Relaxed structures from a DFT study of interstitial H at the antiphase boundary on (110) in GaP (F-43m); after sliding sideways from the ideal structure

They can include metastable forms, forms that only their symmetry keeps from distorting, and reference structures, such as a clean host or a free molecule. Many lattices were held, and may come from another functional. Learned potentials proposed many of the starting structures, and made any amorphous part.

A periodic cell with the fault and a point defect at one site (108 Ga, 1 H and 108 P atoms, charge +1), relaxed in r2SCAN:
217
Lattice="0 10.9329 0 -11.5961 0 0 0 0 34.8195" pbc="T T T"
Ga -5.803 2.938 0.921
Ga -1.946 2.94 0.938
Ga -9.701 3.018 0.876
P -7.731 4.311 0.938
P -3.875 4.307 0.937
P -0.04 4.346 0.919
Ga -5.754 8.352 0.923
Ga -1.932 8.397 0.947
P -7.711 9.715 0.874
P -11.592 9.769 0.93
P -3.859 9.771 0.932
Ga -9.679 8.378 0.961
Ga -3.826 0.19 2.864
Ga -0.078 0.161 2.865
H -8.739 1.036 2.917
P -5.745 1.596 2.905
P -1.944 1.594 2.906
P -9.942 1.787 2.913
Ga -7.729 5.669 2.866
Ga -3.866 5.665 2.865
Ga -0.018 5.682 2.864
P -9.666 7.028 2.906
P -5.796 7.034 2.905
P -1.943 7.048 2.905
Ga -7.263 10.789 2.854
P -7.736 4.321 4.795
P -3.881 4.318 4.794
P -0.048 4.362 4.813
Ga -9.677 8.398 4.841
P -7.708 9.734 4.847
P -11.591 9.783 4.802
P -3.858 9.784 4.798
Ga -9.709 3.043 4.935
Ga -5.809 2.955 4.883
Ga -1.952 2.959 4.865
Ga -5.755 8.374 4.877
Ga -1.931 8.417 4.854
Ga -7.727 0.111 6.833
Ga -3.861 0.083 6.82
Ga -0.007 0.089 6.82
P -9.673 1.514 6.774
P -5.792 1.507 6.783
P -1.936 1.508 6.773
Ga -3.857 5.542 6.822
Ga -7.735 5.552 6.821
Ga -0.018 5.577 6.836
P -9.666 6.975 6.772
P -5.791 6.952 6.79
P -1.943 6.985 6.78
P -9.666 2.595 8.702
P -5.798 2.598 8.703
P -1.931 2.59 8.699
Ga -7.734 4.011 8.668
Ga -3.86 4.007 8.67
Ga -0.003 4.014 8.667
P -9.669 8.062 8.695
P -5.803 8.064 8.699
P -1.941 8.068 8.703
Ga -7.74 9.476 8.665
Ga -3.871 9.481 8.67
Ga -0.005 9.479 8.666
Ga -9.666 1.142 10.626
Ga -5.8 1.145 10.627
Ga -1.933 1.142 10.625
Ga -9.665 6.61 10.623
Ga -5.8 6.611 10.625
Ga -1.935 6.611 10.625
P -7.733 5.253 10.669
P -3.867 5.253 10.669
P -0.002 5.253 10.67
P -7.732 10.719 10.667
P -3.868 10.721 10.671
P -0.001 10.717 10.67
P -1.934 2.53 12.549
P -9.664 7.995 12.549
P -9.664 2.53 12.55
P -5.799 2.531 12.551
Ga -7.732 3.894 12.595
Ga -3.866 3.894 12.594
Ga -0.001 3.894 12.595
P -5.799 7.996 12.551
P -1.934 7.996 12.551
Ga -7.731 9.359 12.593
Ga -3.866 9.36 12.595
Ga -0.001 9.359 12.595
Ga -9.663 1.16 14.497
Ga -5.798 1.161 14.497
Ga -1.933 1.161 14.497
P -7.731 5.263 14.51
P -3.865 5.263 14.51
P 0 5.263 14.51
Ga -9.663 6.627 14.497
Ga -5.798 6.626 14.498
Ga -1.932 6.627 14.498
P -7.731 10.73 14.508
P -3.865 10.73 14.51
P 0 10.73 14.509
P -9.662 2.528 16.432
P -5.797 2.528 16.432
P -1.931 2.528 16.432
Ga -11.595 3.894 16.435
Ga -7.73 3.894 16.435
Ga -3.864 3.894 16.435
P -9.662 7.995 16.432
P -5.797 7.995 16.432
P -1.932 7.995 16.432
Ga -7.73 9.36 16.434
Ga -3.864 9.36 16.435
Ga 0.001 9.361 16.435
Ga -9.661 1.16 18.373
Ga -5.796 1.16 18.373
Ga -1.93 1.16 18.373
P -11.594 5.263 18.354
P -7.729 5.263 18.354
P -3.863 5.263 18.354
Ga -9.661 6.627 18.373
Ga -5.796 6.627 18.373
Ga -1.93 6.627 18.373
P -11.594 10.729 18.354
P -7.728 10.729 18.354
P -3.863 10.73 18.354
P -9.66 2.529 20.314
P -5.795 2.529 20.314
P -1.93 2.529 20.314
Ga -11.593 3.893 20.274
Ga -7.728 3.893 20.275
Ga -3.862 3.893 20.274
P -9.661 7.995 20.314
P -5.795 7.995 20.314
P -1.93 7.995 20.314
Ga -11.593 9.36 20.274
Ga -7.728 9.359 20.274
Ga -3.862 9.359 20.274
Ga -9.66 1.143 22.247
Ga -5.794 1.143 22.246
Ga -1.929 1.143 22.246
P -11.592 5.252 22.194
P -7.727 5.252 22.194
P -3.862 5.252 22.194
Ga -9.66 6.61 22.247
Ga -5.794 6.609 22.246
Ga -1.929 6.61 22.246
P -11.592 10.719 22.194
P -7.727 10.718 22.194
P -3.862 10.719 22.194
P -9.66 2.597 24.165
P -5.795 2.597 24.164
P -1.929 2.597 24.164
Ga -11.593 4.012 24.201
Ga -7.727 4.012 24.201
Ga -3.862 4.012 24.201
P -9.66 8.063 24.165
P -5.794 8.063 24.164
P -1.929 8.063 24.164
Ga -11.593 9.479 24.201
Ga -7.727 9.479 24.201
Ga -3.862 9.479 24.201
Ga -11.592 0.092 26.044
Ga -7.727 0.092 26.044
Ga -3.862 0.093 26.043
Ga -11.592 5.559 26.043
Ga -7.727 5.559 26.044
Ga -3.861 5.559 26.043
P -9.66 1.509 26.087
P -5.795 1.509 26.087
P -1.929 1.509 26.087
P -9.66 6.975 26.087
P -5.794 6.975 26.087
P -1.929 6.975 26.087
Ga -9.661 2.963 27.997
Ga -5.796 2.964 27.995
Ga -1.93 2.963 27.997
Ga -9.661 8.428 27.999
Ga -5.795 8.428 27.997
Ga -1.93 8.429 27.997
P -11.593 4.321 28.057
P -7.729 4.321 28.058
P -3.863 4.321 28.057
P -11.593 9.786 28.058
P -7.728 9.785 28.058
P -3.863 9.786 28.057
P -9.662 1.576 29.938
P -5.797 1.578 29.935
P -1.93 1.575 29.936
P -9.662 7.045 29.942
P -5.797 7.043 29.938
P -1.93 7.045 29.938
Ga -11.594 0.21 29.972
Ga -7.729 0.212 29.971
Ga -3.865 0.214 29.97
Ga -11.594 5.678 29.972
Ga -7.73 5.679 29.974
Ga -3.862 5.679 29.972
Ga -9.663 2.944 31.871
Ga -5.795 2.947 31.867
Ga -1.928 2.939 31.872
P -7.73 4.306 31.901
P -3.859 4.302 31.895
P 0.001 4.309 31.9
Ga -9.665 8.412 31.878
Ga -5.796 8.412 31.871
Ga -1.937 8.415 31.871
P -7.731 9.777 31.902
P -3.867 9.778 31.897
P -0.001 9.776 31.902
Ga -7.718 0.23 33.804
Ga -3.858 0.202 33.818
Ga -0.004 0.207 33.819
P -9.666 1.576 33.827
P -5.786 1.577 33.816
P -1.932 1.576 33.826
Ga -7.732 5.671 33.818
Ga -3.856 5.66 33.814
Ga -0.014 5.695 33.803
P -9.664 7.043 33.826
P -5.789 7.02 33.804
P -1.943 7.052 33.818

A periodic cell with the fault and a point defect at one site (108 Ga, 1 H and 108 P atoms, charge +1), relaxed in r2SCAN:
217
Lattice="0 10.9329 0 -11.5961 0 0 0 0 34.8195" pbc="T T T"
Ga -9.66 2.976 0.829
Ga -5.79 2.935 0.94
Ga -1.934 2.935 0.94
P -7.72 4.309 0.932
P -3.862 4.304 0.934
P -0.003 4.309 0.932
Ga -9.66 8.393 0.931
Ga -5.776 8.379 0.931
Ga -1.948 8.378 0.931
P -7.709 9.735 0.896
P -0.015 9.734 0.896
P -3.862 9.769 0.935
P -9.66 1.378 2.599
Ga -7.65 0.128 2.822
Ga -0.075 0.128 2.822
Ga -11.582 5.693 2.842
Ga -7.738 5.693 2.841
Ga -3.863 0.202 2.859
P -5.793 1.58 2.9
P -1.932 1.579 2.9
Ga -3.862 5.666 2.858
P -5.793 7.04 2.903
P -1.931 7.04 2.903
P -9.66 7.058 2.902
H -9.663 2.163 3.783
P -3.863 4.32 4.791
P -7.678 4.371 4.804
P -0.048 4.371 4.805
Ga -9.661 8.431 4.847
Ga -5.793 8.427 4.842
Ga -1.932 8.427 4.842
P -11.592 9.793 4.794
P -7.73 9.793 4.795
P -3.863 9.791 4.791
Ga -5.78 2.936 4.859
Ga -1.946 2.936 4.858
Ga -9.661 3.31 5.33
Ga -7.709 0.096 6.813
Ga -3.864 0.084 6.812
Ga -0.019 0.096 6.813
P -5.79 1.514 6.78
P -1.938 1.514 6.779
Ga -3.864 5.555 6.814
P -9.662 6.991 6.774
P -5.782 6.999 6.778
P -1.946 6.999 6.779
P -9.662 1.516 6.854
Ga -7.706 5.597 6.851
Ga -0.022 5.598 6.851
P -5.796 2.604 8.702
P -1.933 2.603 8.702
Ga -7.724 4.026 8.685
Ga -3.865 4.023 8.666
Ga -0.005 4.025 8.685
P -9.663 8.072 8.7
P -5.795 8.079 8.704
P -1.935 8.08 8.704
Ga -11.591 9.489 8.668
Ga -7.734 9.489 8.668
Ga -3.865 9.496 8.672
P -9.662 2.613 8.766
Ga -5.798 1.154 10.63
Ga -1.933 1.154 10.63
Ga -9.664 6.621 10.629
Ga -5.795 6.624 10.629
Ga -1.936 6.624 10.629
Ga -9.664 1.141 10.668
P -7.728 5.268 10.682
P -3.866 5.262 10.67
P -0.003 5.267 10.681
P -7.728 10.724 10.675
P -3.866 10.731 10.676
P -0.003 10.725 10.675
P -9.665 2.54 12.573
P -5.799 2.537 12.554
P -1.935 2.537 12.554
Ga -7.73 3.902 12.604
Ga -3.867 3.902 12.596
Ga -0.004 3.902 12.604
P -9.665 8.003 12.555
P -5.797 8.003 12.557
P -1.937 8.003 12.557
Ga -7.73 9.364 12.6
Ga -3.867 9.37 12.6
Ga -0.004 9.364 12.6
Ga -9.666 1.164 14.513
Ga -5.801 1.166 14.502
Ga -1.935 1.166 14.502
P -7.733 5.27 14.517
P -3.868 5.267 14.513
P -0.003 5.27 14.517
Ga -9.666 6.632 14.502
Ga -5.799 6.632 14.503
Ga -1.936 6.632 14.503
P -7.733 10.734 14.514
P -3.868 10.736 14.514
P -0.003 10.734 14.513
P -9.666 2.532 16.442
P -5.801 2.531 16.436
P -1.935 2.531 16.436
Ga -7.733 3.897 16.441
Ga -3.868 3.896 16.439
Ga -0.003 3.897 16.441
P -9.666 7.998 16.436
P -5.8 7.998 16.436
P -1.936 7.998 16.436
Ga -7.733 9.363 16.439
Ga -3.868 9.364 16.439
Ga -0.003 9.363 16.439
Ga -9.665 1.161 18.38
Ga -5.799 1.161 18.377
Ga -1.934 1.161 18.377
P -7.732 5.265 18.358
P -3.867 5.264 18.357
P -0.002 5.265 18.358
Ga -9.665 6.628 18.377
Ga -5.799 6.628 18.377
Ga -1.935 6.628 18.377
P -7.732 10.731 18.357
P -3.867 10.731 18.358
P -0.002 10.731 18.357
P -9.664 2.528 20.317
P -5.799 2.528 20.317
P -1.933 2.528 20.316
Ga -7.731 3.892 20.278
Ga -3.866 3.892 20.277
Ga -0.001 3.892 20.277
P -9.664 7.994 20.317
P -5.798 7.995 20.317
P -1.934 7.994 20.317
Ga -7.731 9.358 20.277
Ga -3.866 9.359 20.277
Ga -0.001 9.358 20.276
Ga -9.663 1.14 22.247
Ga -5.798 1.14 22.248
Ga -1.932 1.14 22.248
P -3.865 5.25 22.195
P -7.73 5.25 22.196
P 0 5.25 22.196
Ga -9.663 6.607 22.249
Ga -5.797 6.607 22.249
Ga -1.932 6.607 22.248
P -7.73 10.716 22.194
P -3.865 10.717 22.196
P 0 10.716 22.194
P -9.662 2.593 24.161
P -5.797 2.592 24.165
P -1.932 2.592 24.165
Ga -7.73 4.008 24.202
Ga -3.865 4.008 24.202
Ga 0.001 4.008 24.202
P -9.662 8.059 24.164
P -5.796 8.059 24.164
P -1.932 8.059 24.164
Ga -7.73 9.474 24.201
Ga -3.864 9.475 24.203
Ga 0.001 9.475 24.201
Ga -7.729 0.087 26.042
Ga -3.864 0.088 26.045
Ga 0.001 0.087 26.042
Ga -7.729 5.554 26.044
Ga -3.864 5.553 26.044
Ga 0.001 5.554 26.044
P -9.662 1.503 26.081
P -5.797 1.503 26.086
P -1.931 1.503 26.086
P -9.662 6.969 26.086
P -5.796 6.969 26.085
P -1.932 6.969 26.085
Ga -9.662 2.958 27.987
Ga -5.796 2.955 27.998
Ga -1.931 2.956 27.998
Ga -9.662 8.42 27.997
Ga -5.795 8.421 27.996
Ga -1.932 8.421 27.996
P -11.595 4.314 28.056
P -7.728 4.314 28.056
P -3.864 4.312 28.055
P -11.595 9.777 28.052
P -7.729 9.777 28.052
P -3.864 9.78 28.057
P -9.661 1.565 29.916
P -5.797 1.567 29.935
P -1.93 1.568 29.935
P -9.661 7.036 29.936
P -5.794 7.035 29.935
P -1.932 7.036 29.935
Ga -7.728 0.202 29.965
Ga -3.863 0.204 29.973
Ga 0.001 0.202 29.966
Ga -7.727 5.672 29.971
Ga -3.863 5.669 29.97
Ga 0.001 5.672 29.972
Ga -9.661 2.938 31.84
Ga -5.796 2.933 31.871
Ga -1.929 2.933 31.871
P -11.594 4.299 31.896
P -7.727 4.299 31.895
P -3.863 4.293 31.892
Ga -9.661 8.402 31.872
Ga -5.792 8.401 31.871
Ga -1.934 8.401 31.871
P -7.726 9.763 31.89
P -3.863 9.769 31.9
P 0 9.764 31.891
Ga -7.717 0.199 33.802
Ga -3.862 0.2 33.82
Ga -0.007 0.2 33.803
P -9.66 1.558 33.772
P -5.793 1.571 33.824
P -1.932 1.572 33.824
Ga -7.724 5.671 33.81
Ga -3.862 5.653 33.809
Ga -0.001 5.671 33.811
P -9.66 7.031 33.818
P -5.786 7.026 33.813
P -1.938 7.025 33.814

A periodic cell with the fault and a point defect at one site (108 Ga, 1 H and 108 P atoms, charge +1), relaxed in r2SCAN:
217
Lattice="0 10.9329 0 -11.5961 0 0 0 0 34.8195" pbc="T T T"
Ga -5.794 2.939 0.949
P -11.592 4.311 0.876
P -7.718 4.318 0.926
P -3.87 4.318 0.926
Ga -9.637 8.454 0.917
Ga -1.95 8.454 0.917
P -11.592 9.79 0.936
P -7.708 9.798 0.931
P -3.88 9.798 0.931
Ga -9.636 2.951 0.955
Ga -1.953 2.951 0.955
Ga -5.794 8.405 0.951
Ga -11.593 6 2.467
Ga -11.593 0.214 2.862
Ga -7.722 0.212 2.863
Ga -3.868 0.212 2.863
P -9.659 1.58 2.903
P -5.795 1.585 2.905
P -1.93 1.58 2.903
Ga -7.712 5.65 2.856
Ga -3.878 5.65 2.856
P -5.795 7.04 2.909
P -9.607 7.095 2.897
P -1.983 7.094 2.897
H 0.001 4.558 3.673
Ga -5.796 2.955 4.85
P -7.73 4.318 4.798
P -3.861 4.318 4.798
P -11.594 9.801 4.792
P -7.721 9.789 4.79
P -3.87 9.789 4.79
Ga -9.581 2.86 4.898
Ga -2.011 2.86 4.898
Ga -5.796 8.417 4.851
Ga -9.664 8.454 4.867
Ga -1.927 8.453 4.867
P -11.594 4.112 5.036
Ga -11.595 0.067 6.829
Ga -7.699 0.055 6.83
Ga -3.895 0.054 6.83
P -9.639 1.453 6.811
P -5.797 1.506 6.77
P -1.955 1.453 6.811
Ga -7.723 5.546 6.82
Ga -3.87 5.546 6.82
P -9.646 6.985 6.769
P -5.797 6.97 6.772
P -1.947 6.985 6.77
Ga -11.595 5.621 6.865
P -9.657 2.585 8.703
P -5.798 2.587 8.697
P -1.938 2.585 8.703
Ga -7.727 4.005 8.668
Ga -3.869 4.005 8.668
Ga 0 3.992 8.665
P -5.798 8.031 8.711
P -9.659 8.056 8.703
P -1.937 8.057 8.703
Ga -7.714 9.457 8.677
Ga -3.882 9.457 8.677
Ga 0.001 9.465 8.675
Ga -9.664 1.136 10.632
Ga -5.799 1.137 10.626
Ga -1.934 1.136 10.632
Ga -9.662 6.599 10.625
Ga -5.799 6.589 10.634
Ga -1.936 6.599 10.625
P -7.734 5.238 10.674
P -3.864 5.238 10.674
P -0.001 5.242 10.665
P -7.731 10.712 10.671
P -3.867 10.712 10.671
P -0.001 10.712 10.673
P -9.666 7.989 12.549
P -1.934 7.989 12.549
P -9.666 2.521 12.556
P -5.8 2.521 12.553
P -1.934 2.521 12.556
Ga -7.733 3.884 12.601
Ga -3.867 3.884 12.601
Ga -0.002 3.885 12.596
P -5.8 7.988 12.551
Ga -7.733 9.353 12.597
Ga -3.868 9.354 12.596
Ga -0.002 9.353 12.598
Ga -9.666 1.153 14.503
Ga -5.8 1.154 14.5
Ga -1.935 1.153 14.503
P -7.733 5.259 14.512
P -3.868 5.259 14.512
P -0.002 5.259 14.508
Ga -9.665 6.622 14.499
Ga -5.8 6.623 14.5
Ga -1.935 6.622 14.498
P -7.733 10.724 14.511
P -3.868 10.724 14.511
P -0.003 10.723 14.513
P -9.666 2.525 16.434
P -5.8 2.525 16.433
P -1.935 2.525 16.434
Ga -7.733 3.891 16.438
Ga -3.868 3.891 16.438
Ga -0.002 3.89 16.435
P -9.666 7.991 16.433
P -5.8 7.991 16.434
P -1.935 7.991 16.433
Ga -7.733 9.357 16.438
Ga -3.868 9.357 16.438
Ga -0.002 9.356 16.439
Ga -9.665 1.158 18.376
Ga -5.799 1.158 18.375
Ga -1.934 1.159 18.376
P -7.732 5.261 18.356
P -3.867 5.261 18.356
P -0.001 5.261 18.354
Ga -9.665 6.625 18.375
Ga -5.8 6.625 18.376
Ga -1.934 6.624 18.375
P -7.732 10.728 18.356
P -3.867 10.728 18.356
P -0.002 10.728 18.356
P -9.664 2.528 20.316
P -5.799 2.528 20.315
P -1.933 2.528 20.316
Ga -7.731 3.892 20.277
Ga -3.866 3.892 20.277
Ga -0.001 3.892 20.275
P -9.664 7.995 20.315
P -5.799 7.995 20.316
P -1.933 7.995 20.315
Ga -7.731 9.359 20.276
Ga -3.866 9.359 20.276
Ga -0.001 9.359 20.277
Ga -9.663 1.144 22.249
Ga -5.798 1.145 22.248
Ga -1.932 1.144 22.249
P -7.73 5.254 22.195
P -3.865 5.254 22.195
P 0 5.254 22.193
Ga -9.663 6.611 22.248
Ga -5.798 6.611 22.249
Ga -1.932 6.611 22.248
P -7.73 10.72 22.195
P -3.865 10.72 22.195
P 0 10.72 22.195
P -9.662 2.6 24.166
P -5.796 2.601 24.165
P -1.931 2.6 24.166
Ga -11.595 4.016 24.2
Ga -7.729 4.016 24.203
Ga -3.864 4.016 24.203
P -9.662 8.067 24.164
P -5.797 8.067 24.166
P -1.931 8.067 24.164
Ga -11.595 9.483 24.204
Ga -7.729 9.483 24.203
Ga -3.864 9.483 24.203
Ga -11.594 0.099 26.046
Ga -7.728 0.099 26.044
Ga -3.864 0.099 26.044
Ga -11.594 5.566 26.04
Ga -7.729 5.565 26.045
Ga -3.863 5.565 26.045
P -9.661 1.514 26.09
P -5.796 1.515 26.089
P -1.931 1.514 26.09
P -9.661 6.982 26.088
P -5.796 6.981 26.089
P -1.931 6.982 26.088
Ga -9.659 2.971 28
Ga -5.795 2.971 27.999
Ga -1.93 2.971 28
Ga -9.66 8.439 27.997
Ga -5.795 8.437 28
Ga -1.93 8.439 27.997
P -11.593 4.327 28.052
P -7.727 4.329 28.059
P -3.862 4.329 28.059
P -11.593 9.796 28.06
P -7.727 9.795 28.059
P -3.863 9.795 28.059
P -9.659 1.587 29.942
P -5.794 1.589 29.94
P -1.929 1.587 29.942
P -9.659 7.056 29.938
P -5.794 7.056 29.943
P -1.929 7.056 29.938
Ga -11.592 0.223 29.975
Ga -7.725 0.223 29.972
Ga -3.863 0.223 29.973
Ga -11.592 5.693 29.958
Ga -7.727 5.691 29.973
Ga -3.861 5.691 29.973
Ga -9.654 2.953 31.878
Ga -5.793 2.959 31.874
Ga -1.933 2.953 31.878
P -11.591 4.313 31.877
P -7.726 4.322 31.9
P -3.86 4.322 31.9
Ga -9.657 8.428 31.871
Ga -5.793 8.425 31.879
Ga -1.93 8.428 31.871
P -11.591 9.79 31.905
P -7.725 9.791 31.902
P -3.861 9.79 31.902
Ga -11.592 0.224 33.822
Ga -7.722 0.228 33.817
Ga -3.865 0.228 33.817
P -9.66 1.592 33.834
P -5.793 1.595 33.822
P -1.927 1.592 33.834
Ga -11.592 5.702 33.763
Ga -7.723 5.688 33.815
Ga -3.864 5.688 33.815
P -9.654 7.06 33.821
P -5.793 7.056 33.827
P -1.933 7.06 33.821

A periodic cell with the fault and a point defect at one site (108 Ga, 1 H and 108 P atoms, charge +1), relaxed in r2SCAN:
217
Lattice="0 10.9329 0 -11.5961 0 0 0 0 34.8195" pbc="T T T"
Ga -9.659 2.941 0.943
Ga -5.806 2.937 0.943
Ga -1.948 2.96 0.936
P -7.732 4.309 0.931
P -3.877 4.309 0.924
P 0.001 4.305 0.93
Ga -9.65 8.435 0.927
Ga -5.804 8.398 0.936
Ga -1.931 8.412 0.94
P -7.719 9.787 0.926
P -3.874 9.759 0.909
P -0.001 9.784 0.938
Ga -3.908 0.159 2.831
Ga -7.714 5.681 2.84
Ga -3.856 5.678 2.825
Ga -11.559 5.754 2.772
Ga -11.584 0.191 2.876
Ga -7.733 0.2 2.856
P -1.96 1.53 2.864
P -9.665 1.577 2.898
P -5.804 1.576 2.9
P -5.785 7.046 2.899
P -1.93 7.05 2.899
P -9.624 7.084 2.881
H -0.815 3.638 4.749
Ga -9.554 2.93 4.837
Ga -5.824 2.949 4.843
P -7.697 4.351 4.786
P -3.911 4.356 4.795
P -11.303 4.526 4.773
Ga -9.65 8.429 4.845
Ga -5.799 8.417 4.843
Ga -1.933 8.422 4.842
P -11.593 9.774 4.793
P -7.724 9.79 4.789
P -3.868 9.778 4.784
Ga -2.401 2.623 4.869
Ga -3.911 0.037 6.824
Ga -11.562 0.063 6.805
Ga -7.727 0.081 6.809
P -1.946 1.436 6.828
P -9.657 1.511 6.765
P -5.801 1.509 6.768
Ga -7.719 5.558 6.822
Ga -3.862 5.559 6.844
P -9.641 6.999 6.787
P -5.792 6.978 6.771
P -1.932 6.982 6.766
Ga -11.574 5.606 6.87
P -9.66 2.592 8.691
P -5.802 2.589 8.697
P -1.943 2.597 8.705
Ga -11.593 3.998 8.661
Ga -7.729 4.012 8.663
Ga -3.879 4.009 8.676
P -5.804 8.05 8.703
P -9.649 8.075 8.712
P -1.927 8.063 8.695
Ga -11.587 9.481 8.675
Ga -7.721 9.488 8.67
Ga -3.875 9.454 8.685
Ga -9.659 1.144 10.625
Ga -5.796 1.144 10.628
Ga -1.931 1.14 10.635
Ga -9.66 6.608 10.626
Ga -5.801 6.604 10.63
Ga -1.93 6.609 10.623
P -7.731 5.245 10.671
P 0.001 5.248 10.662
P -3.863 5.252 10.673
P -11.593 10.721 10.673
P -7.726 10.722 10.674
P -3.864 10.717 10.671
P -1.929 7.994 12.549
P -9.661 2.528 12.551
P -5.794 2.53 12.552
P -1.93 2.53 12.554
Ga -11.592 3.894 12.594
Ga -7.728 3.892 12.599
Ga -3.862 3.894 12.6
P -9.661 7.994 12.552
P -5.796 7.994 12.551
Ga -11.593 9.359 12.598
Ga -7.729 9.359 12.597
Ga -3.863 9.358 12.598
Ga -9.661 1.159 14.5
Ga -5.795 1.16 14.5
Ga -1.929 1.159 14.501
P -11.593 5.262 14.509
P -7.728 5.263 14.511
P -3.862 5.264 14.513
Ga -9.66 6.626 14.501
Ga -5.796 6.627 14.501
Ga -1.929 6.626 14.5
P -11.593 10.728 14.512
P -7.728 10.729 14.511
P -3.862 10.728 14.511
P -9.661 2.528 16.433
P -5.795 2.528 16.434
P -1.93 2.528 16.434
Ga -11.594 3.893 16.437
Ga -7.728 3.894 16.439
Ga -3.863 3.894 16.439
P -9.661 7.994 16.434
P -5.796 7.995 16.434
P -1.93 7.994 16.433
Ga -11.593 9.36 16.439
Ga -7.728 9.36 16.439
Ga -3.863 9.36 16.438
Ga -9.662 1.16 18.377
Ga -5.796 1.161 18.377
Ga -1.931 1.16 18.377
P -11.594 5.263 18.355
P -7.729 5.263 18.357
P -3.864 5.263 18.357
Ga -9.662 6.627 18.377
Ga -5.797 6.627 18.377
Ga -1.931 6.626 18.376
P -11.594 10.729 18.357
P -7.729 10.73 18.356
P -3.863 10.73 18.356
P -9.662 2.528 20.317
P -5.797 2.529 20.317
P -1.932 2.529 20.317
Ga -11.595 3.893 20.278
Ga -7.73 3.893 20.278
Ga -3.864 3.893 20.279
P -9.662 7.995 20.317
P -5.797 7.995 20.317
P -1.931 7.995 20.316
Ga -11.595 9.359 20.279
Ga -7.73 9.36 20.278
Ga -3.864 9.36 20.278
P -7.73 5.253 22.197
P -3.865 5.253 22.197
P 0 5.252 22.196
P -7.73 10.719 22.197
P -3.865 10.719 22.196
P 0 10.719 22.197
Ga -9.663 1.143 22.251
Ga -5.798 1.143 22.251
Ga -1.932 1.143 22.251
Ga -9.663 6.61 22.251
Ga -5.798 6.61 22.251
Ga -1.932 6.61 22.25
P -9.664 2.598 24.167
P -5.798 2.598 24.167
P -1.933 2.598 24.168
Ga -7.731 4.014 24.205
Ga -3.865 4.014 24.205
Ga 0 4.014 24.205
P -9.664 8.064 24.167
P -5.798 8.064 24.167
P -1.933 8.064 24.167
Ga -7.731 9.48 24.205
Ga -3.865 9.48 24.205
Ga 0 9.48 24.206
Ga -7.732 0.094 26.048
Ga -3.866 0.094 26.048
Ga -0.001 0.094 26.049
Ga -7.732 5.561 26.048
Ga -3.866 5.561 26.048
Ga -0.001 5.56 26.048
P -9.664 1.51 26.091
P -5.799 1.511 26.09
P -1.933 1.51 26.091
P -9.664 6.977 26.09
P -5.799 6.977 26.09
P -1.933 6.977 26.09
Ga -9.665 2.964 28.003
Ga -5.8 2.965 28.003
Ga -1.934 2.964 28.004
Ga -9.665 8.431 28.002
Ga -5.8 8.431 28.002
Ga -1.934 8.431 28.002
P -7.733 4.322 28.061
P -3.867 4.322 28.061
P -0.002 4.322 28.061
P -7.732 9.789 28.061
P -3.867 9.789 28.06
P -0.002 9.789 28.062
P -9.666 1.578 29.942
P -5.8 1.58 29.942
P -1.934 1.579 29.944
P -9.665 7.047 29.942
P -5.8 7.047 29.942
P -1.934 7.047 29.942
Ga -7.732 0.215 29.976
Ga -3.867 0.215 29.975
Ga -0.002 0.214 29.979
Ga -7.733 5.682 29.976
Ga -3.866 5.683 29.975
Ga -0.001 5.682 29.975
Ga -9.665 2.946 31.878
Ga -1.934 2.949 31.88
Ga -5.8 2.95 31.876
P -7.734 4.31 31.901
P -3.866 4.313 31.9
P -0.001 4.31 31.901
Ga -9.666 8.414 31.879
Ga -5.801 8.414 31.878
Ga -1.934 8.415 31.879
P -7.733 9.778 31.902
P -3.867 9.778 31.901
P -0.002 9.78 31.908
Ga -7.726 0.217 33.815
Ga -3.867 0.215 33.813
Ga 0.001 0.216 33.824
P -9.662 1.58 33.828
P -5.796 1.583 33.823
P -1.933 1.582 33.832
Ga -7.736 5.675 33.817
Ga -3.868 5.683 33.812
Ga -0.002 5.678 33.814
P -9.666 7.047 33.828
P -5.805 7.04 33.821
P -1.933 7.045 33.827
